Relaxed structures from a DFT study of interstitial S inside the layer in free-standing monolayer GaS

They can include metastable forms and reference structures, such as a clean host or a free molecule. Learned potentials proposed many of the starting structures, and made any amorphous part.

A slab (Ga72S73), relaxed in HSE06:
145
Lattice="21.5908 0 0 -10.7954 18.6982 0 0 0 21" pbc="T T F"
S -8.835 17.591 7.824
S 8.833 17.586 7.815
S 0 2.193 7.99
S 3.594 2.064 8.247
S 7.199 2.079 8.194
S 10.794 2.078 8.207
S 14.391 2.078 8.194
S 17.996 2.061 8.25
S -1.804 5.181 8.227
S 1.801 5.182 8.227
S 5.4 5.192 8.199
S 8.997 5.198 8.204
S 12.591 5.197 8.205
S 16.188 5.19 8.199
S -3.6 8.305 8.202
S -0.002 8.304 8.198
S 3.596 8.305 8.202
S 7.198 8.316 8.207
S 10.794 8.319 8.206
S 14.389 8.315 8.207
S -5.4 11.426 8.207
S -1.801 11.419 8.205
S 1.795 11.419 8.205
S 5.394 11.425 8.207
S 8.997 11.442 8.197
S 12.589 11.442 8.196
S -7.188 14.538 8.199
S -3.591 14.537 8.195
S -0.003 14.539 8.205
S 3.585 14.536 8.195
S 7.179 14.535 8.194
S -5.4 17.661 8.246
S -1.8 17.657 8.201
S 1.797 17.657 8.202
S 5.397 17.658 8.244
S 10.792 14.603 8.304
Ga 10.795 18.657 8.417
Ga -7.279 18.646 9.247
Ga 7.28 18.639 9.246
Ga 7.206 0.007 9.273
Ga 14.384 0.005 9.273
Ga -1.773 3.085 9.262
Ga 1.773 3.087 9.262
Ga 5.414 3.12 9.272
Ga 8.995 3.119 9.268
Ga 12.595 3.118 9.268
Ga 16.175 3.118 9.273
Ga -0.002 6.236 9.272
Ga 3.609 6.233 9.271
Ga 7.198 6.237 9.269
Ga 10.794 6.241 9.27
Ga 14.39 6.236 9.268
Ga 17.979 6.232 9.271
Ga -1.801 9.343 9.269
Ga 1.796 9.343 9.269
Ga -5.398 9.35 9.269
Ga 5.394 9.35 9.27
Ga 8.997 9.367 9.268
Ga 12.591 9.367 9.268
Ga -7.201 12.474 9.27
Ga -3.599 12.464 9.268
Ga -0.003 12.461 9.269
Ga 3.594 12.464 9.269
Ga 7.195 12.474 9.269
Ga 10.793 12.475 9.275
Ga -5.392 15.56 9.271
Ga -1.802 15.579 9.269
Ga 1.796 15.578 9.269
Ga 5.387 15.558 9.27
Ga -8.961 15.693 9.256
Ga 8.95 15.691 9.256
Ga -0.001 18.693 9.269
S 10.743 17.972 10.5
Ga 7.206 0.007 11.726
Ga 14.384 0.005 11.726
Ga -1.773 3.085 11.738
Ga 1.772 3.087 11.738
Ga 5.414 3.12 11.727
Ga 8.995 3.119 11.731
Ga 12.595 3.118 11.731
Ga 16.175 3.118 11.728
Ga -0.002 6.236 11.728
Ga 3.609 6.233 11.729
Ga 7.198 6.237 11.731
Ga 10.794 6.241 11.73
Ga 14.39 6.236 11.731
Ga 17.979 6.232 11.729
Ga -1.801 9.343 11.731
Ga 1.796 9.343 11.731
Ga -5.398 9.35 11.73
Ga 5.394 9.35 11.73
Ga 8.997 9.367 11.732
Ga 12.591 9.367 11.732
Ga -7.201 12.474 11.73
Ga -3.599 12.464 11.731
Ga -0.003 12.461 11.73
Ga 3.594 12.464 11.731
Ga 7.195 12.474 11.73
Ga 10.793 12.475 11.725
Ga -5.392 15.56 11.729
Ga -1.802 15.579 11.731
Ga 1.796 15.578 11.731
Ga 5.387 15.558 11.729
Ga -8.961 15.693 11.742
Ga 8.949 15.691 11.744
Ga -0.001 18.694 11.731
Ga -7.279 18.646 11.752
Ga 7.281 18.639 11.753
Ga 10.795 18.657 12.583
S 10.792 14.604 12.696
S 3.594 2.064 12.753
S 7.199 2.079 12.805
S 10.794 2.078 12.793
S 14.391 2.078 12.805
S 17.996 2.06 12.75
S -1.804 5.181 12.773
S 1.801 5.182 12.773
S 5.4 5.191 12.801
S 8.997 5.198 12.795
S 12.592 5.197 12.795
S 16.188 5.19 12.801
S -3.6 8.305 12.798
S -0.002 8.304 12.802
S 3.596 8.305 12.798
S 7.198 8.316 12.793
S 10.794 8.319 12.794
S 14.389 8.315 12.793
S -5.4 11.426 12.793
S -1.801 11.419 12.795
S 1.795 11.419 12.795
S 5.394 11.425 12.793
S 8.997 11.442 12.803
S 12.589 11.442 12.803
S -7.188 14.539 12.8
S -3.591 14.537 12.804
S -0.003 14.539 12.795
S 3.585 14.536 12.804
S 7.179 14.535 12.806
S -5.4 17.661 12.754
S -1.8 17.658 12.799
S 1.797 17.657 12.798
S 5.397 17.658 12.756
S 0 2.193 13.011
S -8.835 17.59 13.175
S 8.833 17.586 13.185

A slab (Ga72S73, charge -1, net moment 1 μB), relaxed in HSE06:
145
Lattice="21.5908 0 0 -10.7954 18.6982 0 0 0 21" pbc="T T F"
S 8.807 17.551 7.814
S 0.038 2.19 7.98
S -8.881 17.636 7.98
S 7.213 2.088 8.14
S 10.812 2.082 8.13
S 14.414 2.072 8.135
S 5.415 5.203 8.141
S 9.016 5.205 8.131
S 12.613 5.198 8.135
S 16.211 5.177 8.148
S -0.006 8.295 8.148
S 3.595 8.306 8.131
S 7.209 8.323 8.13
S 10.809 8.325 8.136
S -1.815 11.418 8.144
S 1.781 11.412 8.137
S 5.38 11.417 8.121
S 9.002 11.448 8.136
S 12.588 11.452 8.149
S -3.616 14.546 8.148
S -0.022 14.535 8.137
S 3.568 14.525 8.135
S 1.781 17.649 8.121
S -1.806 17.659 8.131
S 3.615 2.088 8.234
S -1.789 5.163 8.203
S 1.814 5.189 8.174
S -3.598 8.298 8.15
S 14.4 8.314 8.15
S -5.409 11.434 8.15
S 7.158 14.523 8.158
S -7.219 14.568 8.203
S 5.36 17.635 8.156
S -5.397 17.676 8.176
S 18.029 2.024 8.251
S 10.767 14.603 8.254
Ga 10.727 18.658 8.527
Ga 7.208 0.011 9.213
Ga 5.44 3.141 9.236
Ga 9.019 3.126 9.197
Ga 12.621 3.114 9.197
Ga 16.208 3.097 9.234
Ga 0.013 6.224 9.236
Ga 3.613 6.237 9.213
Ga 7.216 6.248 9.197
Ga 10.816 6.245 9.197
Ga 14.415 6.227 9.208
Ga 17.998 6.219 9.229
Ga -1.802 9.34 9.213
Ga 1.794 9.337 9.205
Ga -5.392 9.353 9.214
Ga 5.395 9.35 9.192
Ga 9.007 9.373 9.198
Ga 12.601 9.371 9.208
Ga -3.609 12.468 9.213
Ga -0.014 12.458 9.203
Ga 3.585 12.454 9.199
Ga 7.177 12.458 9.205
Ga 10.787 12.489 9.235
Ga 14.384 12.477 9.229
Ga -5.4 15.598 9.236
Ga -1.813 15.584 9.205
Ga 1.782 15.576 9.199
Ga 5.365 15.563 9.229
Ga -0.001 18.695 9.191
Ga 3.582 18.685 9.203
Ga 3.574 0.001 9.275
Ga -1.734 3.055 9.264
Ga 1.789 3.098 9.274
Ga -9.016 15.67 9.265
Ga 8.913 15.662 9.279
Ga 7.223 18.588 9.279
S 10.126 18.31 10.608
Ga 7.243 0.013 11.671
Ga -1.711 3.046 11.737
Ga 9.033 3.13 11.658
Ga 12.626 3.114 11.658
Ga 16.221 3.088 11.687
Ga 1.836 3.16 11.749
Ga 5.47 3.158 11.691
Ga -3.59 6.222 11.686
Ga 0.018 6.236 11.695
Ga 10.82 6.247 11.657
Ga 14.417 6.227 11.67
Ga 3.632 6.266 11.671
Ga 7.227 6.258 11.658
Ga -1.801 9.344 11.675
Ga 1.796 9.343 11.668
Ga -5.391 9.353 11.675
Ga 5.398 9.354 11.651
Ga 9.01 9.377 11.659
Ga 12.601 9.372 11.671
Ga 7.164 12.448 11.659
Ga -7.203 12.478 11.686
Ga -3.604 12.467 11.674
Ga -0.013 12.458 11.664
Ga 3.582 12.452 11.662
Ga 10.785 12.504 11.688
Ga -5.386 15.596 11.695
Ga -1.806 15.582 11.667
Ga 1.779 15.575 11.662
Ga 5.359 15.56 11.696
Ga -9.012 15.693 11.738
Ga 0.004 18.696 11.65
Ga 3.566 18.678 11.658
Ga 3.653 0.011 11.75
Ga 8.883 15.717 11.792
Ga 7.257 18.533 11.791
Ga 0.839 0.483 11.897
S 18.021 2.032 12.705
S 7.256 2.093 12.744
S 10.821 2.08 12.717
S 14.399 2.065 12.734
S -1.789 5.19 12.734
S 5.44 5.237 12.744
S 9.024 5.21 12.721
S 12.609 5.197 12.724
S 16.203 5.182 12.749
S -3.598 8.309 12.744
S -0.002 8.32 12.747
S 3.611 8.332 12.735
S 7.212 8.331 12.718
S 10.805 8.321 12.725
S 14.398 8.313 12.729
S -5.399 11.428 12.744
S -1.808 11.422 12.735
S 1.781 11.416 12.728
S 5.371 11.401 12.73
S 8.988 11.438 12.735
S 12.589 11.441 12.749
S -3.592 14.537 12.747
S -0.019 14.533 12.728
S 3.544 14.512 12.737
S 7.111 14.456 12.749
S -7.195 14.553 12.735
S 10.77 14.591 12.705
S 1.763 17.649 12.73
S 5.279 17.629 12.749
S -1.775 17.66 12.735
S 3.693 2.133 12.766
S 1.856 5.277 12.769
S -5.3 17.667 12.768
S 0.076 2.31 13.06
S -8.757 17.607 13.062
S 8.657 17.464 13.186

A slab (Ga72S73, charge -1, net moment 1 μB), relaxed in HSE06:
145
Lattice="21.5908 0 0 -10.7954 18.6982 0 0 0 21" pbc="T T F"
S -8.821 17.577 7.826
S 8.821 17.576 7.826
S 0.001 2.193 7.985
S 3.593 2.063 8.243
S 7.198 2.08 8.193
S 10.796 2.08 8.212
S 14.394 2.08 8.194
S 17.998 2.063 8.24
S -1.808 5.181 8.222
S 1.809 5.181 8.222
S 5.4 5.191 8.199
S 9 5.199 8.204
S 12.592 5.199 8.204
S 16.191 5.191 8.198
S -3.598 8.305 8.202
S 0 8.299 8.207
S 3.598 8.306 8.201
S 7.2 8.316 8.211
S 10.796 8.32 8.206
S 14.391 8.316 8.211
S -5.396 11.425 8.207
S -1.797 11.42 8.204
S 1.797 11.42 8.203
S 5.396 11.425 8.206
S 8.998 11.445 8.196
S 12.593 11.445 8.196
S -7.18 14.534 8.195
S -3.589 14.54 8.205
S 0 14.539 8.203
S 3.589 14.54 8.204
S 7.181 14.534 8.194
S -5.393 17.667 8.243
S -1.797 17.659 8.2
S 1.798 17.659 8.2
S 5.393 17.667 8.244
S 10.795 14.603 8.297
Ga 10.795 18.651 8.402
Ga 7.208 0.008 9.272
Ga 14.383 0.009 9.273
Ga -1.755 3.084 9.268
Ga 1.755 3.084 9.268
Ga 5.407 3.115 9.273
Ga 8.987 3.118 9.27
Ga 12.604 3.118 9.27
Ga 16.186 3.116 9.272
Ga 0.001 6.209 9.275
Ga 3.607 6.23 9.27
Ga 7.196 6.23 9.27
Ga 10.796 6.242 9.269
Ga 14.396 6.23 9.27
Ga 17.984 6.23 9.27
Ga -1.798 9.342 9.269
Ga 1.799 9.342 9.269
Ga -5.392 9.352 9.271
Ga 5.392 9.351 9.271
Ga 9.001 9.374 9.269
Ga 12.59 9.374 9.269
Ga -7.197 12.477 9.269
Ga -3.595 12.464 9.27
Ga 0 12.462 9.268
Ga 3.595 12.463 9.269
Ga 7.197 12.477 9.268
Ga 10.796 12.482 9.275
Ga -5.402 15.574 9.272
Ga -1.795 15.583 9.27
Ga 1.795 15.582 9.27
Ga 5.402 15.573 9.272
Ga -8.949 15.692 9.262
Ga 8.949 15.693 9.262
Ga -7.285 18.638 9.254
Ga 7.284 18.639 9.252
Ga 0 18.691 9.271
S 10.801 17.988 10.499
Ga 7.208 0.009 11.727
Ga 14.383 0.009 11.728
Ga -1.756 3.084 11.731
Ga 1.755 3.083 11.731
Ga 5.406 3.115 11.727
Ga 8.987 3.118 11.73
Ga 12.604 3.118 11.73
Ga 16.185 3.115 11.727
Ga 0 6.209 11.725
Ga 3.608 6.23 11.729
Ga 7.195 6.23 11.73
Ga 10.796 6.242 11.731
Ga 14.396 6.23 11.729
Ga 17.984 6.23 11.73
Ga -1.798 9.342 11.73
Ga 1.799 9.342 11.73
Ga -5.392 9.352 11.728
Ga 5.393 9.352 11.728
Ga 9.001 9.374 11.73
Ga 12.59 9.374 11.73
Ga -7.197 12.477 11.731
Ga -3.595 12.463 11.73
Ga 0 12.462 11.731
Ga 3.595 12.463 11.73
Ga 7.197 12.476 11.73
Ga 10.796 12.483 11.723
Ga -5.402 15.573 11.728
Ga -1.795 15.582 11.73
Ga 1.795 15.582 11.73
Ga 5.402 15.574 11.727
Ga -8.948 15.693 11.738
Ga 8.95 15.693 11.738
Ga -7.286 18.638 11.746
Ga 7.285 18.637 11.744
Ga 0 18.691 11.729
Ga 10.795 18.65 12.596
S 10.796 14.604 12.703
S 3.593 2.062 12.757
S 7.198 2.08 12.806
S 10.796 2.08 12.788
S 14.393 2.08 12.806
S 17.998 2.062 12.757
S -1.809 5.181 12.777
S 1.809 5.181 12.777
S 5.4 5.191 12.801
S 9 5.199 12.795
S 12.592 5.199 12.795
S 16.191 5.191 12.801
S -3.598 8.306 12.798
S 0.001 8.299 12.792
S 3.598 8.305 12.797
S 7.201 8.316 12.788
S 10.796 8.32 12.793
S 14.391 8.316 12.788
S -5.396 11.425 12.793
S -1.796 11.42 12.796
S 1.797 11.42 12.796
S 5.396 11.425 12.793
S 8.999 11.445 12.803
S 12.593 11.445 12.803
S -7.181 14.534 12.806
S -3.589 14.54 12.796
S 0 14.539 12.797
S 3.589 14.54 12.795
S 7.181 14.534 12.804
S -5.393 17.667 12.755
S -1.797 17.659 12.8
S 1.798 17.659 12.8
S 5.393 17.667 12.756
S -0.001 2.192 13.013
S -8.821 17.577 13.174
S 8.82 17.577 13.172

A slab (Ga72S73, charge -2), relaxed in HSE06:
145
Lattice="21.5908 0 0 -10.7954 18.6982 0 0 0 21" pbc="T T F"
S -0.025 2.212 7.293
S -8.889 17.566 7.296
S 7.175 2.068 7.525
S 10.793 2.072 7.536
S 5.383 5.174 7.524
S 8.988 5.185 7.528
S 12.591 5.187 7.534
S 16.194 5.179 7.539
S -3.595 8.31 7.52
S 0.001 8.316 7.529
S 3.601 8.319 7.522
S 7.194 8.305 7.536
S 10.791 8.305 7.534
S 14.391 8.305 7.537
S -5.393 11.425 7.521
S -1.793 11.427 7.534
S 1.812 11.434 7.537
S 5.411 11.441 7.536
S 12.585 11.429 7.539
S -3.591 14.536 7.53
S 0.015 14.545 7.537
S -1.788 17.652 7.523
S 1.821 17.658 7.536
S 8.997 17.656 7.512
S 3.537 2.038 7.639
S 14.41 2.076 7.551
S -1.8 5.175 7.617
S 1.796 5.206 7.554
S 9.007 11.436 7.551
S -7.211 14.546 7.617
S 3.624 14.554 7.551
S 7.237 14.571 7.619
S -5.388 17.645 7.557
S 5.446 17.674 7.618
S 18.029 2.067 7.656
S 10.808 14.574 7.657
Ga 0.133 0.075 8.214
Ga 14.41 0.001 8.627
Ga 1.683 3.091 8.646
Ga 5.363 3.093 8.614
Ga 8.971 3.1 8.592
Ga 12.599 3.106 8.602
Ga 16.208 3.113 8.645
Ga 0.01 6.241 8.639
Ga 3.592 6.232 8.605
Ga 7.173 6.213 8.592
Ga 10.786 6.223 8.594
Ga 14.399 6.221 8.6
Ga 17.985 6.236 8.613
Ga -1.794 9.344 8.598
Ga 1.801 9.346 8.598
Ga -5.388 9.351 8.59
Ga 5.392 9.355 8.594
Ga 8.992 9.352 8.602
Ga 12.591 9.353 8.6
Ga -3.598 12.467 8.598
Ga 0.008 12.466 8.598
Ga 3.612 12.473 8.608
Ga 7.209 12.473 8.627
Ga 10.803 12.474 8.646
Ga 14.396 12.452 8.614
Ga -5.382 15.581 8.639
Ga -1.798 15.579 8.598
Ga 1.816 15.584 8.608
Ga -3.6 18.687 8.605
Ga 0.006 18.685 8.594
Ga -1.698 3.063 8.701
Ga 5.417 15.589 8.66
Ga -8.989 15.69 8.702
Ga 9.03 15.656 8.727
Ga -7.276 18.606 8.651
Ga 7.281 18.685 8.727
S 0.525 0.302 10.312
Ga 1.569 2.911 11.102
Ga 5.334 3.076 11.065
Ga 8.959 3.097 11.054
Ga 12.59 3.106 11.063
Ga 16.206 3.111 11.1
Ga 0.023 6.226 11.098
Ga 3.566 6.222 11.06
Ga 7.164 6.204 11.054
Ga 10.781 6.22 11.054
Ga 14.394 6.222 11.061
Ga -3.611 6.255 11.062
Ga -1.794 9.344 11.061
Ga 1.798 9.343 11.062
Ga 5.384 9.345 11.054
Ga 8.988 9.344 11.063
Ga 12.589 9.349 11.061
Ga -5.388 9.351 11.05
Ga -7.18 12.437 11.063
Ga -3.596 12.466 11.061
Ga 0.005 12.464 11.058
Ga 3.603 12.466 11.07
Ga 7.192 12.456 11.082
Ga 10.8 12.474 11.1
Ga -5.388 15.596 11.098
Ga -1.801 15.578 11.063
Ga 1.805 15.58 11.071
Ga 5.405 15.582 11.119
Ga -7.47 18.593 11.109
Ga -3.618 18.67 11.06
Ga -0.006 18.683 11.054
Ga 3.592 18.693 11.082
Ga -1.675 3.057 11.204
Ga -8.982 15.714 11.204
Ga 9.003 15.687 11.201
Ga 7.294 18.646 11.201
S 3.522 2.029 12.067
S 7.172 2.064 12.121
S 10.778 2.071 12.111
S 14.378 2.08 12.145
S 1.819 5.208 12.107
S 5.377 5.173 12.12
S 8.982 5.182 12.113
S 12.582 5.19 12.12
S 16.182 5.205 12.143
S -1.84 5.258 12.11
S -3.606 8.332 12.131
S 0 8.335 12.138
S 3.602 8.318 12.122
S 7.186 8.293 12.11
S 10.789 8.295 12.12
S 14.394 8.306 12.111
S -5.379 11.404 12.131
S -1.793 11.426 12.118
S 1.8 11.427 12.123
S 5.389 11.408 12.136
S 8.993 11.406 12.145
S 12.602 11.405 12.144
S -7.159 14.47 12.111
S -3.573 14.525 12.138
S 0.004 14.538 12.123
S -5.368 17.661 12.11
S -1.787 17.652 12.123
S 1.783 17.656 12.136
S 17.991 2.084 12.16
S 3.584 14.531 12.15
S 7.179 14.494 12.155
S 10.805 14.533 12.16
S 5.35 17.663 12.155
S 8.779 17.53 12.49
S -0.036 2.513 12.669
S -8.633 17.406 12.668
Ga 0.049 0.025 13.707

A slab (Ga72S73, charge +2), relaxed in rev-vdW-DF2:
145
Lattice="21.6599 0 0 -10.83 18.7581 0 0 0 21" pbc="T T F"
S 0.205 2.2 7.524
S 8.912 17.617 7.926
S 17.979 1.996 8.145
S 16.229 5.21 8.145
S 3.613 2.107 8.211
S 7.222 2.09 8.172
S 10.832 2.084 8.174
S 14.448 2.085 8.185
S 1.843 5.235 8.174
S 5.436 5.224 8.161
S 9.031 5.213 8.173
S 12.63 5.211 8.173
S -1.789 5.276 8.242
S -3.611 8.331 8.179
S 3.619 8.349 8.176
S 7.225 8.342 8.174
S 10.831 8.336 8.172
S 14.438 8.337 8.178
S 0.005 8.351 8.166
S -5.423 11.468 8.175
S -1.813 11.462 8.18
S 1.802 11.469 8.175
S 5.413 11.467 8.17
S 9.023 11.455 8.166
S 12.632 11.461 8.173
S -7.238 14.601 8.183
S -3.623 14.594 8.176
S -0.011 14.592 8.178
S 3.598 14.583 8.167
S 7.221 14.583 8.207
S 10.819 14.572 8.174
S -9.006 17.706 8.156
S -5.431 17.726 8.176
S -1.815 17.72 8.177
S 1.799 17.717 8.175
S 5.399 17.701 8.183
Ga -1.717 3.043 8.343
Ga 21.563 0.097 8.56
Ga 1.781 3.141 9.232
Ga 3.627 0.02 9.277
Ga 7.22 0.007 9.27
Ga 10.822 -0.001 9.27
Ga 9.031 3.133 9.269
Ga 12.619 3.132 9.27
Ga 5.455 3.161 9.273
Ga 16.2 3.171 9.273
Ga 0.105 6.314 9.28
Ga 3.669 6.282 9.271
Ga 7.24 6.265 9.269
Ga 10.825 6.259 9.27
Ga 14.408 6.264 9.267
Ga 17.957 6.28 9.28
Ga -1.804 9.39 9.273
Ga 1.821 9.4 9.27
Ga 5.43 9.391 9.27
Ga 9.029 9.376 9.269
Ga 12.625 9.379 9.27
Ga 16.231 9.393 9.271
Ga -3.618 12.512 9.272
Ga -0.005 12.511 9.271
Ga 3.609 12.505 9.27
Ga 7.221 12.478 9.272
Ga 10.821 12.473 9.27
Ga 14.43 12.503 9.27
Ga -5.42 15.636 9.272
Ga -1.815 15.635 9.271
Ga 1.796 15.628 9.269
Ga 5.387 15.607 9.272
Ga 9.036 15.626 9.256
Ga 12.606 15.598 9.274
Ga 7.257 18.639 9.261
Ga 3.592 18.748 9.274
S 20.959 1.153 10.499
Ga 3.627 0.02 11.724
Ga 7.22 0.008 11.733
Ga 10.822 -0.001 11.732
Ga 9.031 3.133 11.733
Ga 12.619 3.132 11.732
Ga 5.455 3.161 11.729
Ga 16.2 3.17 11.73
Ga 0.105 6.315 11.725
Ga 3.669 6.282 11.731
Ga 7.24 6.265 11.733
Ga 10.825 6.259 11.733
Ga 14.408 6.264 11.736
Ga 17.957 6.28 11.725
Ga -1.805 9.39 11.733
Ga 1.821 9.4 11.734
Ga 5.43 9.391 11.733
Ga 9.029 9.376 11.733
Ga 12.624 9.379 11.733
Ga 16.231 9.393 11.734
Ga -3.618 12.513 11.733
Ga -0.005 12.511 11.733
Ga 3.61 12.505 11.733
Ga 7.221 12.478 11.729
Ga 10.821 12.473 11.732
Ga 14.43 12.503 11.733
Ga -5.42 15.636 11.732
Ga -1.815 15.635 11.732
Ga 1.796 15.628 11.733
Ga 5.387 15.607 11.729
Ga 9.036 15.626 11.744
Ga 12.606 15.598 11.728
Ga 7.257 18.639 11.738
Ga 3.592 18.748 11.728
Ga 1.78 3.141 11.768
Ga 21.563 0.098 12.439
Ga -1.718 3.045 12.662
S 3.612 2.107 12.79
S 7.222 2.09 12.83
S 10.832 2.084 12.829
S 14.448 2.085 12.817
S 1.843 5.234 12.828
S 5.436 5.224 12.841
S 9.031 5.213 12.829
S 12.63 5.21 12.83
S -1.789 5.278 12.764
S -3.612 8.332 12.826
S 3.619 8.349 12.827
S 7.225 8.342 12.829
S 10.831 8.336 12.831
S 14.437 8.337 12.826
S 0.005 8.351 12.839
S -5.423 11.468 12.829
S -1.813 11.462 12.825
S 1.802 11.469 12.829
S 5.414 11.467 12.833
S 9.023 11.455 12.836
S 12.631 11.461 12.83
S -7.238 14.602 12.819
S -3.624 14.595 12.828
S -0.01 14.592 12.826
S 3.598 14.583 12.835
S 7.221 14.583 12.794
S 10.819 14.573 12.827
S -9.006 17.706 12.845
S -5.431 17.727 12.826
S -1.815 17.72 12.826
S 1.799 17.717 12.827
S 5.399 17.702 12.817
S 17.979 1.996 12.857
S 16.228 5.21 12.859
S 8.912 17.618 13.073
S 0.205 2.199 13.476

A slab (Ga72S73, charge +1, net moment 1 μB), relaxed in r2SCAN+rVV10:
145
Lattice="21.4627 0 0 -10.7314 18.5873 0 0 0 21" pbc="T T F"
S -8.775 17.493 7.839
S 8.771 17.488 7.783
S 0.005 2.175 7.998
S 3.581 2.059 8.245
S 7.16 2.07 8.195
S 10.731 2.067 8.208
S 14.302 2.07 8.192
S -1.792 5.146 8.229
S 1.791 5.15 8.233
S 5.37 5.163 8.201
S 8.945 5.168 8.206
S 12.518 5.167 8.206
S 16.094 5.157 8.201
S -3.578 8.253 8.205
S -0.002 8.253 8.198
S 3.575 8.255 8.204
S 7.155 8.265 8.206
S 10.733 8.266 8.204
S 14.307 8.263 8.209
S 1.784 11.35 8.208
S -5.366 11.357 8.207
S -1.79 11.35 8.208
S 5.356 11.356 8.207
S 8.946 11.365 8.206
S 12.521 11.368 8.196
S 3.552 14.446 8.186
S -7.14 14.452 8.211
S -3.568 14.451 8.196
S -0.005 14.453 8.208
S -1.79 17.554 8.203
S 1.783 17.554 8.204
S 5.352 17.562 8.237
S 17.888 2.045 8.257
S 7.139 14.463 8.317
S -5.365 17.56 8.256
S 10.747 14.512 8.362
Ga 10.734 18.543 8.406
Ga 8.937 15.645 9.223
Ga 7.173 0.016 9.285
Ga 10.727 0.001 9.28
Ga 14.284 0.019 9.284
Ga -1.762 3.068 9.276
Ga 1.77 3.071 9.274
Ga 5.393 3.107 9.284
Ga 8.945 3.103 9.28
Ga 12.517 3.102 9.28
Ga 16.072 3.102 9.284
Ga -0.003 6.2 9.284
Ga 3.59 6.194 9.283
Ga 7.159 6.196 9.28
Ga 10.733 6.198 9.281
Ga 14.306 6.195 9.28
Ga 17.873 6.193 9.283
Ga -5.363 9.291 9.281
Ga -1.789 9.285 9.28
Ga 1.783 9.284 9.281
Ga 5.36 9.284 9.281
Ga 8.946 9.285 9.28
Ga 12.52 9.296 9.28
Ga -7.15 12.389 9.283
Ga -3.575 12.389 9.28
Ga -0.006 12.386 9.281
Ga 3.561 12.39 9.28
Ga 7.146 12.352 9.282
Ga 10.74 12.361 9.287
Ga -5.343 15.471 9.284
Ga -1.791 15.489 9.28
Ga 1.774 15.49 9.28
Ga 5.29 15.499 9.285
Ga -8.87 15.616 9.265
Ga 7.223 18.533 9.255
Ga -7.217 18.557 9.259
S 10.524 17.865 10.5
Ga 7.173 0.016 11.715
Ga 10.727 0.001 11.719
Ga 14.284 0.019 11.716
Ga -1.762 3.068 11.724
Ga 1.771 3.071 11.726
Ga 5.393 3.107 11.716
Ga 8.945 3.102 11.72
Ga 12.517 3.102 11.72
Ga 16.072 3.102 11.716
Ga -0.003 6.2 11.716
Ga 3.589 6.194 11.717
Ga 7.159 6.196 11.72
Ga 10.733 6.198 11.719
Ga 14.306 6.195 11.72
Ga 17.873 6.192 11.717
Ga -5.363 9.291 11.719
Ga -1.789 9.285 11.719
Ga 1.783 9.283 11.719
Ga 5.36 9.283 11.719
Ga 8.946 9.285 11.72
Ga 12.52 9.296 11.72
Ga -7.15 12.389 11.717
Ga -3.575 12.389 11.72
Ga -0.006 12.386 11.719
Ga 3.561 12.389 11.72
Ga 7.146 12.352 11.719
Ga 10.74 12.361 11.714
Ga -5.344 15.47 11.716
Ga -1.791 15.489 11.72
Ga 1.774 15.49 11.72
Ga 5.29 15.498 11.716
Ga -8.87 15.616 11.735
Ga 7.223 18.532 11.744
Ga -7.218 18.557 11.741
Ga 8.935 15.643 11.779
S 10.747 14.512 12.639
Ga 10.734 18.542 12.594
S 17.888 2.045 12.743
S 7.137 14.462 12.684
S -5.365 17.56 12.744
S 3.581 2.059 12.755
S 7.16 2.07 12.805
S 10.731 2.067 12.792
S 14.302 2.07 12.807
S -1.792 5.146 12.77
S 1.791 5.15 12.767
S 5.37 5.163 12.799
S 8.945 5.168 12.794
S 12.518 5.166 12.794
S 16.094 5.157 12.799
S -3.577 8.253 12.795
S -0.002 8.253 12.802
S 3.575 8.255 12.796
S 7.155 8.265 12.794
S 10.733 8.266 12.796
S 14.307 8.263 12.791
S 1.784 11.35 12.792
S -5.366 11.357 12.792
S -1.79 11.35 12.792
S 5.356 11.356 12.794
S 8.946 11.365 12.795
S 12.521 11.368 12.805
S 3.551 14.446 12.814
S -7.14 14.452 12.789
S -3.568 14.451 12.804
S -0.006 14.453 12.792
S -1.79 17.554 12.797
S 1.783 17.554 12.795
S 5.352 17.562 12.763
S 0.005 2.175 13.001
S -8.775 17.493 13.161
S 8.77 17.488 13.217
